Relaxed crystal structures

MgMo6S8 (P1), relaxed in r2SCAN:
{"group": "P1", "cell": {"a": 6.541, "b": 6.572, "c": 6.533, "alpha": 91.47, "beta": 94.63, "gamma": 95.82}, "sites": [["Mg", "1a", 0.11, 0.96, 0.93], ["Mo", "1a", 0.213, 0.4465, 0.4936], ["Mo", "1a", 0.5304, 0.2671, 0.358], ["Mo", "1a", 0.398, 0.5913, 0.1758], ["Mo", "1a", 0.7608, 0.6376, 0.3978], ["Mo", "1a", 0.4433, 0.8136, 0.5311], ["Mo", "1a", 0.5803, 0.4909, 0.7176], ["S", "1a", 0.1924, 0.2592, 0.1652], ["S", "1a", 0.7788, 0.8288, 0.7277], ["S", "1a", 0.3591, 0.1643, 0.6771], ["S", "1a", 0.7053, 0.4291, 0.0826], ["S", "1a", 0.1212, 0.769, 0.3147], ["S", "1a", 0.6088, 0.9203, 0.2205], ["S", "1a", 0.2639, 0.6516, 0.8104], ["S", "1a", 0.8506, 0.3211, 0.57]]}

Mo3S4 (R-3), no spin, relaxed in r2SCAN:
{"group": "R-3", "cell": {"a": 9.243, "c": 10.958}, "sites": [["Mo", "18f", 0.0137, 0.1743, 0.3897], ["S", "6c", 0, 0, 0.2207], ["S", "18f", 0.019, 0.3785, 0.2476]]}

AcMo6S8 (R-3), relaxed in r2SCAN:
{"group": "R-3", "cell": {"a": 9.26, "c": 11.694}, "sites": [["Ac", "3a", 0, 0, 0], ["Mo", "18f", 0.0138, 0.1717, 0.4059], ["S", "6c", 0, 0, 0.2485], ["S", "18f", 0.0076, 0.3756, 0.2511]]}

AcMo6Se8 (R-3), relaxed in r2SCAN:
{"group": "R-3", "cell": {"a": 9.634, "c": 12.219}, "sites": [["Ac", "3a", 0, 0, 0], ["Mo", "18f", 0.013, 0.1653, 0.4099], ["Se", "6c", 0, 0, 0.2468], ["Se", "18f", 0.0038, 0.3706, 0.2509]]}

VMo6S8 (P1), relaxed in r2SCAN:
{"group": "P1", "cell": {"a": 6.447, "b": 6.578, "c": 6.499, "alpha": 90.84, "beta": 98.21, "gamma": 97.63}, "sites": [["V", "1a", 0.12, 0.955, 0.925], ["Mo", "1a", 0.1462, 0.4575, 0.4433], ["Mo", "1a", 0.4593, 0.2827, 0.3163], ["Mo", "1a", 0.3259, 0.6112, 0.1254], ["Mo", "1a", 0.7004, 0.6575, 0.3601], ["Mo", "1a", 0.3921, 0.8334, 0.4895], ["Mo", "1a", 0.5271, 0.5099, 0.68], ["S", "1a", 0.1073, 0.2771, 0.1032], ["S", "1a", 0.7511, 0.8464, 0.699], ["S", "1a", 0.2944, 0.1772, 0.6398], ["S", "1a", 0.6321, 0.4443, 0.0489], ["S", "1a", 0.057, 0.7894, 0.2587], ["S", "1a", 0.5427, 0.9459, 0.1741], ["S", "1a", 0.2077, 0.6652, 0.754], ["S", "1a", 0.7899, 0.3422, 0.5386]]}

VMo6Se8 (P1), relaxed in r2SCAN:
{"group": "P1", "cell": {"a": 6.861, "b": 6.857, "c": 6.737, "alpha": 90.21, "beta": 92.94, "gamma": 95.81}, "sites": [["V", "1a", 0.12, 0.955, 0.925], ["Mo", "1a", 0.0478, 0.4475, 0.3846], ["Mo", "1a", 0.3527, 0.2788, 0.2536], ["Mo", "1a", 0.2273, 0.5895, 0.0688], ["Mo", "1a", 0.5677, 0.6274, 0.2803], ["Mo", "1a", 0.2667, 0.8033, 0.4124], ["Mo", "1a", 0.3923, 0.4902, 0.5929], ["Se", "1a", 0.0119, 0.2645, 0.0531], ["Se", "1a", 0.5958, 0.8241, 0.6044], ["Se", "1a", 0.1778, 0.1533, 0.5793], ["Se", "1a", 0.5314, 0.4245, -0.0401], ["Se", "1a", -0.061, 0.7708, 0.2063], ["Se", "1a", 0.4493, 0.9337, 0.0925], ["Se", "1a", 0.074, 0.6514, 0.7074], ["Se", "1a", 0.6739, 0.317, 0.4628]]}

AlMo6S8 (P1), relaxed in PBEsol:
{"group": "P1", "cell": {"a": 6.435, "b": 6.42, "c": 6.471, "alpha": 95.36, "beta": 94.81, "gamma": 96.28}, "sites": [["Al", "1a", 0.11, 0.96, 0.925], ["Mo", "1a", 0.1909, 0.4207, 0.5475], ["Mo", "1a", 0.5162, 0.2328, 0.4062], ["Mo", "1a", 0.3841, 0.5537, 0.2242], ["Mo", "1a", 0.7573, 0.6073, 0.4591], ["Mo", "1a", 0.435, 0.7914, 0.5914], ["Mo", "1a", 0.5693, 0.471, 0.7851], ["S", "1a", 0.1727, 0.2119, 0.2059], ["S", "1a", 0.7754, 0.8156, 0.7994], ["S", "1a", 0.3389, 0.1462, 0.728], ["S", "1a", 0.6955, 0.3866, 0.1372], ["S", "1a", 0.1118, 0.733, 0.3729], ["S", "1a", 0.6055, 0.8811, 0.2836], ["S", "1a", 0.2469, 0.6394, 0.8734], ["S", "1a", 0.8348, 0.2926, 0.6315]]}

NbMo6S8 (P1), relaxed in PBEsol:
{"group": "P1", "cell": {"a": 6.486, "b": 6.567, "c": 6.328, "alpha": 89.62, "beta": 93.31, "gamma": 95.73}, "sites": [["Nb", "1a", 0.12, 0.96, 0.92], ["Mo", "1a", 0.0209, 0.4453, 0.3843], ["Mo", "1a", 0.3508, 0.2564, 0.2435], ["Mo", "1a", 0.2202, 0.5898, 0.0487], ["Mo", "1a", 0.5789, 0.6322, 0.2748], ["Mo", "1a", 0.2575, 0.8226, 0.404], ["Mo", "1a", 0.3884, 0.4874, 0.6048], ["S", "1a", 0.0065, 0.2697, 0.0559], ["S", "1a", 0.5871, 0.8163, 0.6053], ["S", "1a", 0.163, 0.1617, 0.5742], ["S", "1a", 0.5259, 0.4221, 0.9625], ["S", "1a", 0.9314, 0.7711, 0.1935], ["S", "1a", 0.4557, 0.9332, 0.0942], ["S", "1a", 0.0723, 0.6538, 0.6924], ["S", "1a", 0.6619, 0.3195, 0.4649]]}

NbMo6Se8 (P1), relaxed in PBEsol:
{"group": "P1", "cell": {"a": 6.743, "b": 6.786, "c": 6.621, "alpha": 89.36, "beta": 93.63, "gamma": 96.22}, "sites": [["Nb", "1a", 0.12, 0.955, 0.922], ["Mo", "1a", 0.0279, 0.4475, 0.366], ["Mo", "1a", 0.3382, 0.2643, 0.2329], ["Mo", "1a", 0.22, 0.5929, 0.0444], ["Mo", "1a", 0.5625, 0.6244, 0.2656], ["Mo", "1a", 0.2568, 0.8142, 0.385], ["Mo", "1a", 0.3779, 0.4868, 0.5802], ["Se", "1a", -0.0101, 0.2698, 0.0345], ["Se", "1a", 0.5869, 0.8181, 0.5945], ["Se", "1a", 0.1555, 0.151, 0.5632], ["Se", "1a", 0.5233, 0.4191, 0.9454], ["Se", "1a", 0.9204, 0.7691, 0.186], ["Se", "1a", 0.4653, 0.9395, 0.078], ["Se", "1a", 0.0641, 0.6547, 0.6817], ["Se", "1a", 0.6589, 0.3088, 0.4568]]}

NbMo6S8 (P1), relaxed in r2SCAN:
{"group": "P1", "cell": {"a": 6.589, "b": 6.647, "c": 6.468, "alpha": 89.3, "beta": 93.75, "gamma": 96.12}, "sites": [["Nb", "1a", 0.12, 0.96, 0.92], ["Mo", "1a", 0.0367, 0.4442, 0.3787], ["Mo", "1a", 0.3571, 0.269, 0.2435], ["Mo", "1a", 0.2259, 0.5907, 0.0468], ["Mo", "1a", 0.5781, 0.6314, 0.2694], ["Mo", "1a", 0.2642, 0.8134, 0.3951], ["Mo", "1a", 0.3968, 0.4889, 0.5929], ["S", "1a", 0.0165, 0.27, 0.051], ["S", "1a", 0.5931, 0.816, 0.5934], ["S", "1a", 0.1752, 0.1569, 0.5703], ["S", "1a", 0.5256, 0.4263, 0.9576], ["S", "1a", 0.9367, 0.7652, 0.1887], ["S", "1a", 0.4537, 0.9346, 0.0853], ["S", "1a", 0.0845, 0.6548, 0.6877], ["S", "1a", 0.6719, 0.3254, 0.4601]]}

NbMo6S8 (P-1), relaxed in r2SCAN:
{"group": "P-1", "cell": {"a": 6.536, "b": 6.662, "c": 12.998, "alpha": 91.89, "beta": 93.19, "gamma": 96.47}, "sites": [["Nb", "2i", 0.3086, 0.9207, 0.0281], ["Mo", "2i", 0.2311, 0.3988, 0.2766], ["Mo", "2i", 0.5476, 0.2208, 0.1986], ["Mo", "2i", 0.4096, 0.5492, 0.1118], ["Mo", "2i", 0.7743, 0.5958, 0.2256], ["Mo", "2i", 0.4543, 0.7663, 0.2968], ["Mo", "2i", 0.5898, 0.4502, 0.3841], ["S", "2i", 0.1998, 0.2239, 0.1083], ["S", "2i", 0.7897, 0.7805, 0.389], ["S", "2i", 0.3854, 0.1211, 0.3575], ["S", "2i", 0.7359, 0.4032, 0.0654], ["S", "2i", 0.1405, 0.7346, 0.1849], ["S", "2i", 0.6399, 0.8832, 0.1301], ["S", "2i", 0.2791, 0.6071, 0.4334], ["S", "2i", 0.8639, 0.2886, 0.311]]}

NbMo6S8 (P-1), relaxed in r2SCAN:
{"group": "P-1", "cell": {"a": 6.607, "b": 9.206, "c": 9.318, "alpha": 88.47, "beta": 96.9, "gamma": 91.78}, "sites": [["Nb", "2i", 0.3133, 0.1604, 0.2597], ["Mo", "2i", 0.2305, 0.6707, 0.2264], ["Mo", "2i", 0.5441, 0.6513, 0.0748], ["Mo", "2i", 0.412, 0.9084, 0.1355], ["Mo", "2i", 0.7716, 0.8216, 0.2652], ["Mo", "2i", 0.4485, 0.8489, 0.4228], ["Mo", "2i", 0.5844, 0.586, 0.3579], ["S", "2i", 0.2148, 0.7441, 0.9726], ["S", "2i", 0.7882, 0.7494, 0.5183], ["S", "2i", 0.3674, 0.4335, 0.182], ["S", "2i", 0.7214, 0.8755, 0.0079], ["S", "2i", 0.1279, 0.9288, 0.2913], ["S", "2i", 0.6446, 0.0637, 0.3293], ["S", "2i", 0.282, 0.6241, 0.4876], ["S", "2i", 0.8648, 0.5753, 0.2077]]}
